Relaxed structures from a DFT study of these cases:
- HfCl4 adsorbed on a full inhibitor layer of butanal (bound by butanal → C4H7O* + ½ H2; 6.1 per nm²) on bare Co(0001)
- the reaction [C4H7O]* + HfCl4 → Cl* + [C4H7O]HfCl3* at a full inhibitor layer of butanal (bound by butanal → C4H7O* + ½ H2; 6.1 per nm²) on bare Co(0001)
- HfCl4 adsorbed on a full inhibitor layer of butanal (bound by butanal → C4H7O* + ½ H2; 6.1 per nm²), less one molecule per cell, on bare Co(0001)
- the reaction [C4H7O]* + HfCl4 → Cl* + [C4H7O]HfCl3* at a full inhibitor layer of butanal (bound by butanal → C4H7O* + ½ H2; 6.1 per nm²), less one molecule per cell, on bare Co(0001)

They can include metastable forms and reference structures, such as a clean host or a free molecule. Learned potentials proposed many of the starting structures, and made any amorphous part.

A slab (C36Cl4Co112H63HfO9, net moment 197.9 μB), relaxed in r2SCAN+rVV10 with the first 56 atoms held:
225
Lattice="13.0347 0 0 -6.5174 11.2884 0 0 0 30" pbc="T T F"
Co 3.724 0.537 6
Co 10.242 0.537 6
Co -0.466 1.344 6
Co 6.052 1.344 6
Co 1.862 2.15 6
Co 8.38 2.15 6
Co 4.19 2.957 6
Co 10.707 2.957 6
Co 0 3.763 6
Co 6.517 3.763 6
Co 2.328 4.569 6
Co 8.845 4.569 6
Co -1.862 5.375 6
Co 4.655 5.375 6
Co 0.465 6.182 6
Co 6.983 6.182 6
Co -3.724 6.988 6
Co 2.793 6.988 6
Co -1.397 7.794 6
Co 5.121 7.794 6
Co 0.931 8.601 6
Co 7.448 8.601 6
Co -3.259 9.407 6
Co 3.259 9.407 6
Co -0.931 10.213 6
Co 5.586 10.213 6
Co -5.121 11.02 6
Co 1.397 11.02 6
Co 5.121 0.269 8.001
Co 11.638 0.269 8.001
Co 0.931 1.075 8.001
Co 7.448 1.075 8.001
Co 3.259 1.881 8.001
Co 9.776 1.881 8.001
Co -0.931 2.688 8.001
Co 5.586 2.688 8.001
Co 1.397 3.494 8.001
Co 7.914 3.494 8.001
Co 3.724 4.3 8.001
Co 10.242 4.3 8.001
Co -0.465 5.107 8.001
Co 6.052 5.107 8.001
Co 1.862 5.913 8.001
Co 8.38 5.913 8.001
Co -2.328 6.719 8.001
Co 4.19 6.719 8.001
Co 0 7.526 8.001
Co 6.517 7.526 8.001
Co -4.19 8.332 8.001
Co 2.328 8.332 8.001
Co -1.862 9.138 8.001
Co 4.655 9.138 8.001
Co 0.466 9.945 8.001
Co 6.983 9.945 8.001
Co -3.724 10.751 8.001
Co 2.793 10.751 8.001
Co 10.248 0.521 10.037
Co 6.035 1.339 10.019
Co 1.88 2.163 10.048
Co 8.387 2.164 10.028
Co 4.654 5.366 10.028
Co -1.397 7.793 10.012
Co -3.245 9.391 10.037
Co 5.578 10.212 10.008
Co -5.106 11.019 10.017
Co 3.733 0.542 10.064
Co -0.471 1.335 10.056
Co 4.2 2.965 10.083
Co 10.719 2.962 10.051
Co 0.014 3.755 10.061
Co 6.516 3.767 10.068
Co 2.338 4.593 10.121
Co 8.866 4.581 10.059
Co -1.838 5.383 10.078
Co 0.484 6.192 10.098
Co 6.994 6.181 10.066
Co -3.707 6.999 10.096
Co 2.801 6.984 10.065
Co 5.139 7.795 10.059
Co 0.942 8.61 10.061
Co 7.452 8.599 10.069
Co 3.264 9.417 10.083
Co -0.916 10.21 10.08
Co 1.399 11.023 10.077
Co 0.93 1.063 11.909
Co 7.451 1.11 11.947
Co 9.776 1.861 11.926
Co 6.964 9.983 11.948
Co -3.728 10.734 11.929
Co 11.626 0.219 12.01
Co -0.931 2.644 12.039
Co 5.633 2.649 12.024
Co 1.405 3.465 12.027
Co 7.918 3.495 11.955
Co -0.428 5.057 12.033
Co 6.036 5.095 12.025
Co 8.381 5.914 12.019
Co 4.266 6.664 12.01
Co -0.048 7.561 11.993
Co -4.219 8.336 12.031
Co 2.324 8.33 11.99
Co -1.878 9.102 12.002
Co 4.664 9.097 12.034
Co 5.127 0.244 12.062
Co 3.323 1.836 12.054
Co 3.732 4.246 12.085
Co 10.339 4.248 12.053
Co -2.325 6.668 12.074
Co 6.54 7.495 12.053
Co 0.481 9.932 12.056
Co 2.789 10.751 12.072
Co 1.853 5.886 12.157
C 8.189 0.565 13.584
C 2.848 3.589 13.635
O 9.145 4.773 13.643
C -3.192 5.895 13.578
C 3.893 8.339 13.561
C 7.528 9.428 13.62
O 2.221 2.427 13.681
C 0.282 6.984 13.719
O 3.134 7.267 13.659
C -1.017 1.969 13.78
C 6.184 4.452 13.772
O 0.491 5.715 13.832
O 7.547 8.144 13.791
O 1.55 10.569 13.785
C -1.743 10.846 13.769
O 11.754 0.753 13.99
O 6.13 3.202 13.958
O -2.064 9.64 13.968
H 9.23 2.23 14.418
H -4.674 11.161 14.528
H -0.195 3.698 14.719
H 6.942 6.2 14.709
H -2.517 7.555 14.724
H 0.913 8.729 14.717
H 4.723 9.961 14.66
H 5.501 1.306 14.755
C 8.565 1.426 14.766
C -5.259 10.284 14.836
H 3.472 5.223 14.852
C -3.039 6.613 14.892
C 4.138 9.063 14.858
C 4.914 0.421 14.997
H 7.642 1.961 15.031
C -0.8 2.834 14.996
C 2.924 4.287 14.967
C 6.383 5.309 14.995
C 0.39 7.804 14.974
H 6.795 10.704 15.098
H 3.9 0.793 15.204
H -1.794 3.238 15.231
H 1.893 4.573 15.208
H 8.978 6.881 15.2
H -0.626 8.143 15.21
H 3.146 9.403 15.182
H 5.384 5.677 15.257
H 5.768 7.904 15.639
H 10.111 0.296 15.73
H -1.369 5.507 15.673
H -3.649 9.197 15.729
H 4.485 3.082 15.831
H 0.762 1.708 15.924
H 8 4.233 15.892
H 2.031 6.772 15.879
H -0.061 10.567 15.942
C 9.147 0.734 15.992
C -2.362 5.818 16.006
C 4.788 8.249 15.973
C -4.619 9.592 16.033
C 3.495 3.449 16.11
C -0.215 2.113 16.205
C 7.024 4.622 16.195
H 10.103 4.904 16.2
C 1.048 7.141 16.179
H 4.186 7.359 16.181
C -1.031 10.99 16.216
H 2.862 2.569 16.26
H 7.805 8.738 16.34
H 1.977 11.198 16.292
H 12.19 1.259 16.47
H 6.426 3.758 16.498
H 0.473 6.267 16.496
H -1.668 10.143 16.486
H 2.594 0.173 16.909
H 9.955 2.545 16.876
H 1.788 8.987 17.037
H 5.531 9.982 17.04
H 6.222 1.529 17.113
H 0.531 3.925 17.127
H 7.741 6.473 17.07
H -1.721 7.581 17.092
C 9.32 1.701 17.156
C 4.937 9.085 17.237
C -4.443 10.546 17.203
H 4.203 5.141 17.264
C -2.252 6.645 17.28
C 1.197 8.117 17.337
C 5.644 0.646 17.398
C -0.067 3.05 17.395
C 3.579 4.255 17.398
C 7.181 5.582 17.367
H 8.362 2.111 17.484
H 3.966 9.412 17.616
H -1.039 3.411 17.739
H 2.592 4.598 17.72
H 6.212 5.921 17.74
H -3.236 6.903 17.676
H 0.228 8.489 17.678
H -5.396 10.834 17.651
H 4.674 0.997 17.763
H 9.785 1.209 18.014
H 5.436 8.523 18.028
H -3.824 10.073 17.975
H -1.707 6.108 18.061
H 6.16 0.164 18.231
H 0.425 2.555 18.236
H 4.011 3.665 18.21
H 7.714 5.117 18.2
H 1.696 7.653 18.191
Cl -1.704 9.234 19.847
Cl 7.658 8.312 19.936
Cl 2.226 0.697 20.408
Hf -3.766 9.761 20.73
Cl -3.628 9.43 22.999

A slab (C36Cl4Co112H63HfO9, net moment 197.9 μB), relaxed in r2SCAN+rVV10 with the first 56 atoms held:
225
Lattice="13.0347 0 0 -6.5174 11.2884 0 0 0 30" pbc="T T F"
Co 3.724 0.537 6
Co 10.242 0.537 6
Co -0.466 1.344 6
Co 6.052 1.344 6
Co 1.862 2.15 6
Co 8.38 2.15 6
Co 4.19 2.957 6
Co 10.707 2.957 6
Co 0 3.763 6
Co 6.517 3.763 6
Co 2.328 4.569 6
Co 8.845 4.569 6
Co -1.862 5.375 6
Co 4.655 5.375 6
Co 0.465 6.182 6
Co 6.983 6.182 6
Co -3.724 6.988 6
Co 2.793 6.988 6
Co -1.397 7.794 6
Co 5.121 7.794 6
Co 0.931 8.601 6
Co 7.448 8.601 6
Co -3.259 9.407 6
Co 3.259 9.407 6
Co -0.931 10.213 6
Co 5.586 10.213 6
Co -5.121 11.02 6
Co 1.397 11.02 6
Co 5.121 0.269 8.001
Co 11.638 0.269 8.001
Co 0.931 1.075 8.001
Co 7.448 1.075 8.001
Co 3.259 1.881 8.001
Co 9.776 1.881 8.001
Co -0.931 2.688 8.001
Co 5.586 2.688 8.001
Co 1.397 3.494 8.001
Co 7.914 3.494 8.001
Co 3.724 4.3 8.001
Co 10.242 4.3 8.001
Co -0.465 5.107 8.001
Co 6.052 5.107 8.001
Co 1.862 5.913 8.001
Co 8.38 5.913 8.001
Co -2.328 6.719 8.001
Co 4.19 6.719 8.001
Co 0 7.526 8.001
Co 6.517 7.526 8.001
Co -4.19 8.332 8.001
Co 2.328 8.332 8.001
Co -1.862 9.138 8.001
Co 4.655 9.138 8.001
Co 0.466 9.945 8.001
Co 6.983 9.945 8.001
Co -3.724 10.751 8.001
Co 2.793 10.751 8.001
Co 10.25 0.521 10.038
Co 6.034 1.339 10.022
Co 1.88 2.164 10.049
Co 8.388 2.16 10.023
Co 4.655 5.366 10.029
Co -1.397 7.792 10.012
Co -3.245 9.39 10.037
Co 5.578 10.212 10.004
Co -5.106 11.02 10.016
Co 3.731 0.541 10.065
Co -0.47 1.336 10.055
Co 4.199 2.965 10.083
Co 10.717 2.962 10.051
Co 0.014 3.756 10.06
Co 6.513 3.764 10.065
Co 2.34 4.595 10.121
Co 8.868 4.582 10.056
Co -1.838 5.383 10.08
Co 0.485 6.196 10.1
Co 6.994 6.18 10.068
Co -3.707 6.996 10.1
Co 2.802 6.987 10.065
Co 5.139 7.796 10.061
Co 0.942 8.611 10.061
Co 7.453 8.597 10.069
Co 3.265 9.42 10.087
Co -0.918 10.209 10.079
Co 1.398 11.022 10.079
Co 0.929 1.068 11.911
Co 7.451 1.116 11.946
Co 9.773 1.859 11.926
Co 7.919 3.495 11.933
Co 6.963 9.982 11.942
Co -3.73 10.734 11.928
Co 11.633 0.222 12.008
Co -0.933 2.647 12.039
Co 5.632 2.65 12.032
Co 1.404 3.469 12.026
Co -0.426 5.057 12.031
Co 6.039 5.092 12.028
Co 8.386 5.909 12.022
Co 4.27 6.664 12.007
Co -0.049 7.564 11.996
Co -4.214 8.335 12.036
Co 2.323 8.335 11.99
Co -1.883 9.102 12.003
Co 4.666 9.097 12.035
Co 5.126 0.242 12.061
Co 3.325 1.834 12.053
Co 3.731 4.242 12.084
Co 10.336 4.25 12.055
Co -2.321 6.67 12.076
Co 6.543 7.492 12.055
Co 0.477 9.937 12.059
Co 2.785 10.751 12.076
Co 1.852 5.892 12.157
C 8.189 0.572 13.585
C 2.848 3.569 13.63
C -3.178 5.915 13.59
C 3.879 8.341 13.555
C 7.549 9.436 13.608
O 2.208 2.415 13.678
O 9.162 4.792 13.652
C 0.285 6.983 13.722
O 3.133 7.258 13.653
C -1.021 1.974 13.779
C 6.183 4.454 13.777
O 0.495 5.713 13.83
O 7.579 8.151 13.781
O 1.531 10.58 13.794
C -1.715 10.84 13.773
O 11.758 0.757 13.991
O 6.113 3.207 13.968
O -2.047 9.637 13.969
H 9.255 2.227 14.407
H -4.64 11.166 14.509
H -0.207 3.71 14.712
H 6.95 6.202 14.709
H -2.513 7.574 14.744
H 0.918 8.723 14.727
H 4.682 9.974 14.658
H 5.591 1.267 14.77
C 8.574 1.437 14.761
H 3.491 5.2 14.842
C -5.241 10.3 14.818
C -3.033 6.63 14.907
C 4.115 9.064 14.854
C 4.965 0.407 15.004
H 7.66 1.991 15.018
C -0.804 2.841 14.994
C 2.936 4.268 14.961
C 6.389 5.314 14.998
C 0.397 7.797 14.981
H 6.815 10.738 15.062
H 3.965 0.824 15.191
H -1.799 3.238 15.237
H 1.907 4.564 15.202
H 8.982 6.893 15.213
H -0.619 8.133 15.222
H 3.12 9.383 15.192
H 5.391 5.685 15.261
H 5.77 7.913 15.593
H 10.102 0.298 15.747
H -1.364 5.519 15.685
H 4.492 3.061 15.828
H -3.659 9.203 15.753
H 0.773 1.724 15.903
H 8.008 4.245 15.898
H 2.04 6.757 15.873
C 9.14 0.747 15.997
C -2.358 5.829 16.017
C 4.796 8.253 15.952
C -4.628 9.619 16.034
H -0.073 10.504 15.989
C 3.502 3.43 16.105
C -0.199 2.128 16.199
C 7.03 4.628 16.2
H 10.107 4.914 16.205
C 1.06 7.126 16.18
H 4.204 7.359 16.174
C -1.039 10.953 16.233
H 2.867 2.552 16.255
H 7.781 8.779 16.349
H 1.957 11.22 16.295
H 12.211 1.275 16.482
H 6.434 3.762 16.5
H 0.484 6.252 16.495
H -1.71 10.124 16.475
H 2.612 0.203 16.876
H 9.975 2.545 16.885
H 1.801 8.969 17.047
H 5.55 9.995 16.992
H 0.528 3.966 17.083
H 7.733 6.485 17.075
H -1.714 7.582 17.117
H 6.274 1.439 17.187
C 9.311 1.721 17.156
C 4.974 9.091 17.21
C -4.449 10.595 17.187
H 4.21 5.124 17.257
C -2.25 6.647 17.298
C 1.219 8.093 17.346
C 5.623 0.595 17.429
C -0.032 3.075 17.379
C 3.587 4.236 17.393
C 7.18 5.59 17.371
H 8.357 2.158 17.458
H 4.013 9.411 17.618
H -5.418 10.932 17.575
H 4.657 1.006 17.733
H 2.601 4.576 17.718
H 6.208 5.922 17.744
H -3.235 6.906 17.689
H 0.254 8.454 17.709
H -1.001 3.409 17.761
H 9.743 1.224 18.028
H 5.504 8.537 17.988
H -3.879 10.138 17.998
H -1.711 6.101 18.076
H 0.507 2.6 18.202
H 4.023 3.647 18.204
H 7.716 5.128 18.204
H 1.737 7.621 18.185
H 6.052 0.078 18.29
Cl 12.082 0.251 19.718
Cl 7.846 8.503 20.052
Cl 2.739 0.792 20.331
Hf -5.575 10.683 20.707
Cl -5.948 10.649 22.973

A slab (C36Co112H63O9, net moment 197.9 μB), relaxed in r2SCAN+rVV10 with the first 56 atoms held:
220
Lattice="13.0347 0 0 -6.5174 11.2884 0 0 0 25" pbc="T T F"
Co 3.724 0.537 6
Co 10.242 0.537 6
Co -0.466 1.344 6
Co 6.052 1.344 6
Co 1.862 2.15 6
Co 8.38 2.15 6
Co 4.19 2.957 6
Co 10.707 2.957 6
Co 0 3.763 6
Co 6.517 3.763 6
Co 2.328 4.569 6
Co 8.845 4.569 6
Co -1.862 5.375 6
Co 4.655 5.375 6
Co 0.465 6.182 6
Co 6.983 6.182 6
Co -3.724 6.988 6
Co 2.793 6.988 6
Co -1.397 7.794 6
Co 5.121 7.794 6
Co 0.931 8.601 6
Co 7.448 8.601 6
Co -3.259 9.407 6
Co 3.259 9.407 6
Co -0.931 10.213 6
Co 5.586 10.213 6
Co -5.121 11.02 6
Co 1.397 11.02 6
Co 5.121 0.269 8.001
Co 11.638 0.269 8.001
Co 0.931 1.075 8.001
Co 7.448 1.075 8.001
Co 3.259 1.881 8.001
Co 9.776 1.881 8.001
Co -0.931 2.688 8.001
Co 5.586 2.688 8.001
Co 1.397 3.494 8.001
Co 7.914 3.494 8.001
Co 3.724 4.3 8.001
Co 10.242 4.3 8.001
Co -0.465 5.107 8.001
Co 6.052 5.107 8.001
Co 1.862 5.913 8.001
Co 8.38 5.913 8.001
Co -2.328 6.719 8.001
Co 4.19 6.719 8.001
Co 0 7.526 8.001
Co 6.517 7.526 8.001
Co -4.19 8.332 8.001
Co 2.328 8.332 8.001
Co -1.862 9.138 8.001
Co 4.655 9.138 8.001
Co 0.466 9.945 8.001
Co 6.983 9.945 8.001
Co -3.724 10.751 8.001
Co 2.793 10.751 8.001
Co 10.25 0.522 10.038
Co 6.036 1.339 10.02
Co 1.881 2.163 10.049
Co 8.388 2.165 10.03
Co 4.655 5.365 10.027
Co -1.397 7.793 10.011
Co -3.244 9.391 10.04
Co 5.579 10.212 10.009
Co -5.104 11.019 10.018
Co 3.733 0.541 10.065
Co -0.47 1.334 10.057
Co 4.2 2.965 10.081
Co 10.718 2.962 10.051
Co 0.014 3.755 10.058
Co 6.517 3.766 10.069
Co 2.34 4.594 10.122
Co 8.867 4.582 10.057
Co -1.838 5.383 10.078
Co 0.485 6.194 10.098
Co 6.994 6.183 10.067
Co -3.707 6.998 10.095
Co 2.803 6.985 10.065
Co 5.139 7.796 10.061
Co 0.943 8.61 10.06
Co 7.451 8.599 10.071
Co 3.266 9.419 10.085
Co -0.917 10.21 10.079
Co 1.399 11.024 10.077
Co 0.93 1.065 11.913
Co 7.452 1.111 11.948
Co 9.775 1.859 11.927
Co -3.726 10.733 11.932
Co 11.627 0.219 12.013
Co -0.931 2.645 12.036
Co 5.632 2.648 12.024
Co 1.404 3.468 12.025
Co 7.918 3.496 11.957
Co 10.338 4.249 12.05
Co -0.428 5.057 12.03
Co 6.034 5.096 12.026
Co 8.38 5.914 12.017
Co 4.266 6.664 12.008
Co -0.05 7.562 11.993
Co -4.218 8.335 12.031
Co 2.323 8.331 11.988
Co -1.876 9.104 12.004
Co 4.666 9.095 12.037
Co 6.968 9.984 11.952
Co 5.129 0.242 12.062
Co 3.325 1.835 12.052
Co 3.733 4.242 12.084
Co -2.326 6.669 12.074
Co 6.54 7.495 12.057
Co 0.484 9.934 12.055
Co 2.79 10.75 12.069
Co 1.851 5.89 12.154
C 8.197 0.568 13.583
C 2.84 3.58 13.629
O 9.146 4.772 13.641
C -3.198 5.9 13.578
C 3.893 8.339 13.564
C 7.537 9.429 13.627
O 2.212 2.419 13.675
C 0.276 6.984 13.72
O 3.132 7.268 13.658
C -1.021 1.974 13.776
C 6.184 4.449 13.769
O 0.489 5.715 13.83
O 7.546 8.146 13.796
O 1.563 10.571 13.783
C -1.743 10.844 13.769
O 11.756 0.757 13.992
O 6.137 3.197 13.951
O -2.083 9.642 13.966
H 9.239 2.23 14.42
H -4.623 11.14 14.535
H -0.203 3.709 14.708
H 6.931 6.197 14.715
H -2.539 7.563 14.731
H 0.899 8.727 14.724
H 4.718 9.959 14.671
H 5.54 1.283 14.764
C 8.57 1.428 14.766
H 3.456 5.219 14.844
C -5.244 10.287 14.84
C -3.051 6.614 14.896
C 4.133 9.059 14.864
C 4.93 0.412 15.001
H 7.648 1.966 15.027
C -0.806 2.845 14.988
C 2.917 4.278 14.961
C 6.379 5.3 14.997
C 0.38 7.8 14.978
H 6.819 10.747 15.072
H 3.924 0.807 15.203
H -1.802 3.247 15.22
H 1.884 4.555 15.208
H 8.964 6.871 15.208
H -0.638 8.132 15.216
H 3.14 9.395 15.19
H 5.378 5.657 15.265
H 5.766 7.895 15.63
H 10.109 0.292 15.737
H -1.369 5.516 15.66
H 4.494 3.09 15.816
H -3.69 9.177 15.809
H 0.758 1.73 15.925
H 8.009 4.233 15.879
H 2.026 6.769 15.872
C 9.146 0.735 15.995
C -2.363 5.816 16
C 4.789 8.241 15.973
H -0.08 10.52 15.959
C 3.502 3.445 16.099
C -4.664 9.595 16.067
C -0.221 2.132 16.201
C 7.03 4.607 16.189
H 10.111 4.896 16.189
C 1.044 7.132 16.177
H 4.187 7.351 16.182
C -1.046 10.96 16.22
H 2.88 2.557 16.251
H 7.732 8.753 16.35
H 1.971 11.202 16.294
H 12.187 1.276 16.468
H 6.443 3.734 16.483
H 0.472 6.253 16.489
H -1.707 10.126 16.472
H 9.961 2.544 16.876
H 2.611 0.127 16.972
H 1.774 8.976 17.049
H 5.519 9.983 17.03
H 0.513 3.952 17.118
H 7.723 6.459 17.079
H -1.734 7.574 17.101
H 6.263 1.454 17.16
C 9.32 1.704 17.157
H 4.182 5.153 17.246
C 4.949 9.073 17.238
C -4.524 10.555 17.241
C -2.253 6.63 17.282
C 1.195 8.098 17.345
C 5.628 0.602 17.414
C -0.081 3.075 17.387
C 3.582 4.251 17.388
C 7.179 5.557 17.37
H 8.364 2.121 17.48
H 3.981 9.378 17.639
H -5.494 10.94 17.563
H 4.663 0.999 17.739
H -1.056 3.433 17.727
H 2.592 4.569 17.722
H -3.238 6.873 17.685
H 0.226 8.455 17.703
H 6.206 5.876 17.75
H 9.78 1.212 18.017
H 5.479 8.52 18.016
H -1.699 6.089 18.052
H -4.055 10.067 18.099
H 0.41 2.587 18.233
H 4.04 3.672 18.193
H 7.724 5.09 18.194
H 1.71 7.627 18.186
H 6.083 0.088 18.264

A slab (C36Co112H63O9, net moment 197.8 μB), relaxed in r2SCAN+rVV10 with the first 56 atoms held:
220
Lattice="13.0347 0 0 -6.5174 11.2884 0 0 0 25" pbc="T T F"
Co 3.724 0.537 6
Co 10.242 0.537 6
Co -0.466 1.344 6
Co 6.052 1.344 6
Co 1.862 2.15 6
Co 8.38 2.15 6
Co 4.19 2.957 6
Co 10.707 2.957 6
Co 0 3.763 6
Co 6.517 3.763 6
Co 2.328 4.569 6
Co 8.845 4.569 6
Co -1.862 5.375 6
Co 4.655 5.375 6
Co 0.465 6.182 6
Co 6.983 6.182 6
Co -3.724 6.988 6
Co 2.793 6.988 6
Co -1.397 7.794 6
Co 5.121 7.794 6
Co 0.931 8.601 6
Co 7.448 8.601 6
Co -3.259 9.407 6
Co 3.259 9.407 6
Co -0.931 10.213 6
Co 5.586 10.213 6
Co -5.121 11.02 6
Co 1.397 11.02 6
Co 5.121 0.269 8.001
Co 11.638 0.269 8.001
Co 0.931 1.075 8.001
Co 7.448 1.075 8.001
Co 3.259 1.881 8.001
Co 9.776 1.881 8.001
Co -0.931 2.688 8.001
Co 5.586 2.688 8.001
Co 1.397 3.494 8.001
Co 7.914 3.494 8.001
Co 3.724 4.3 8.001
Co 10.242 4.3 8.001
Co -0.465 5.107 8.001
Co 6.052 5.107 8.001
Co 1.862 5.913 8.001
Co 8.38 5.913 8.001
Co -2.328 6.719 8.001
Co 4.19 6.719 8.001
Co 0 7.526 8.001
Co 6.517 7.526 8.001
Co -4.19 8.332 8.001
Co 2.328 8.332 8.001
Co -1.862 9.138 8.001
Co 4.655 9.138 8.001
Co 0.466 9.945 8.001
Co 6.983 9.945 8.001
Co -3.724 10.751 8.001
Co 2.793 10.751 8.001
Co 10.25 0.521 10.039
Co 6.034 1.339 10.021
Co 1.88 2.163 10.049
Co 8.388 2.16 10.022
Co 4.655 5.366 10.029
Co -1.397 7.793 10.011
Co -3.244 9.391 10.04
Co 5.579 10.212 10.008
Co -5.105 11.019 10.018
Co 3.732 0.541 10.066
Co -0.47 1.335 10.056
Co 4.199 2.965 10.082
Co 10.717 2.962 10.051
Co 0.014 3.756 10.059
Co 6.513 3.764 10.063
Co 2.339 4.595 10.121
Co 8.867 4.583 10.054
Co -1.839 5.384 10.079
Co 0.484 6.195 10.098
Co 6.996 6.181 10.069
Co -3.708 6.997 10.099
Co 2.803 6.985 10.065
Co 5.14 7.795 10.062
Co 0.943 8.61 10.06
Co 7.452 8.598 10.072
Co 3.267 9.417 10.087
Co -0.916 10.209 10.08
Co 1.399 11.021 10.078
Co 0.929 1.067 11.913
Co 7.451 1.113 11.945
Co 9.772 1.861 11.926
Co 7.917 3.495 11.93
Co -3.729 10.734 11.932
Co 11.628 0.222 12.012
Co -0.934 2.647 12.035
Co 5.631 2.649 12.028
Co 1.403 3.469 12.025
Co -0.429 5.058 12.031
Co 6.039 5.092 12.027
Co 8.386 5.906 12.023
Co 4.269 6.663 12.009
Co -0.049 7.564 11.994
Co -4.215 8.334 12.036
Co 2.324 8.332 11.988
Co -1.88 9.105 12.005
Co 4.668 9.096 12.038
Co 6.966 9.984 11.951
Co 5.127 0.243 12.064
Co 3.324 1.835 12.053
Co 3.731 4.242 12.083
Co 10.333 4.25 12.052
Co -2.322 6.672 12.076
Co 6.544 7.493 12.059
Co 0.482 9.934 12.057
Co 2.789 10.751 12.074
Co 1.851 5.891 12.153
C 8.192 0.571 13.581
C 2.84 3.578 13.629
C -3.18 5.927 13.593
C 3.89 8.342 13.563
C 7.545 9.436 13.623
O 2.209 2.419 13.677
O 9.171 4.797 13.654
C 0.28 6.987 13.721
O 3.133 7.268 13.655
C -1.025 1.978 13.776
C 6.18 4.449 13.774
O 0.49 5.718 13.83
O 7.568 8.151 13.79
O 1.555 10.575 13.785
C -1.742 10.845 13.772
O 11.755 0.762 13.992
O 6.11 3.201 13.962
O -2.082 9.643 13.967
H 9.232 2.237 14.415
H -4.624 11.15 14.536
H -0.209 3.715 14.707
H 6.943 6.196 14.713
H 0.906 8.73 14.724
H 4.702 9.969 14.67
H 5.544 1.281 14.769
C 8.564 1.434 14.762
H 3.469 5.214 14.84
H -2.529 7.588 14.753
C -5.244 10.295 14.838
C -3.04 6.639 14.912
C 4.125 9.064 14.863
C 4.933 0.412 15.004
H 7.641 1.971 15.023
C -0.813 2.851 14.987
C 2.922 4.278 14.959
C 6.386 5.303 14.999
C 0.388 7.803 14.979
H 6.817 10.752 15.066
H 3.927 0.809 15.205
H -1.809 3.255 15.218
H 1.891 4.566 15.202
H 8.973 6.891 15.22
H -0.63 8.135 15.22
H 3.131 9.39 15.193
H 5.388 5.667 15.269
H 5.768 7.907 15.621
H 10.104 0.3 15.733
H -1.364 5.53 15.676
H 4.488 3.082 15.824
H -3.69 9.19 15.813
H 0.749 1.734 15.925
H 8.013 4.233 15.881
H 2.035 6.771 15.868
C 9.141 0.743 15.992
C -2.357 5.835 16.015
C 4.791 8.249 15.969
H -0.082 10.516 15.964
C 3.497 3.444 16.102
C -4.666 9.606 16.068
C -0.228 2.139 16.201
C 7.035 4.609 16.191
H 10.112 4.917 16.2
C 1.054 7.135 16.177
H 4.194 7.356 16.182
C -1.048 10.958 16.224
H 2.868 2.562 16.256
H 7.731 8.763 16.35
H 1.966 11.21 16.291
H 12.178 1.285 16.469
H 6.445 3.738 16.485
H 0.483 6.257 16.491
H -1.711 10.125 16.476
H 9.955 2.552 16.872
H 2.607 0.139 16.973
H 1.788 8.979 17.045
H 5.522 9.994 17.02
H 0.51 3.958 17.115
H 7.735 6.458 17.082
H -1.717 7.585 17.122
H 6.265 1.45 17.165
C 9.316 1.713 17.154
H 4.187 5.151 17.246
C 4.955 9.083 17.232
C -4.531 10.568 17.241
C -2.245 6.645 17.299
C 1.209 8.101 17.344
C 5.628 0.599 17.418
C -0.086 3.082 17.386
C 3.577 4.256 17.388
C 7.187 5.558 17.372
H 8.359 2.128 17.478
H 3.988 9.387 17.637
H -5.502 10.955 17.558
H 4.663 0.999 17.742
H -1.06 3.443 17.726
H 2.589 4.584 17.717
H -3.229 6.895 17.699
H 0.242 8.459 17.705
H 6.214 5.882 17.751
H 9.777 1.221 18.014
H 5.49 8.532 18.009
H -1.697 6.097 18.07
H -4.066 10.081 18.101
H 0.405 2.594 18.232
H 4.026 3.676 18.198
H 7.728 5.089 18.196
H 1.727 7.631 18.182
H 6.081 0.085 18.269
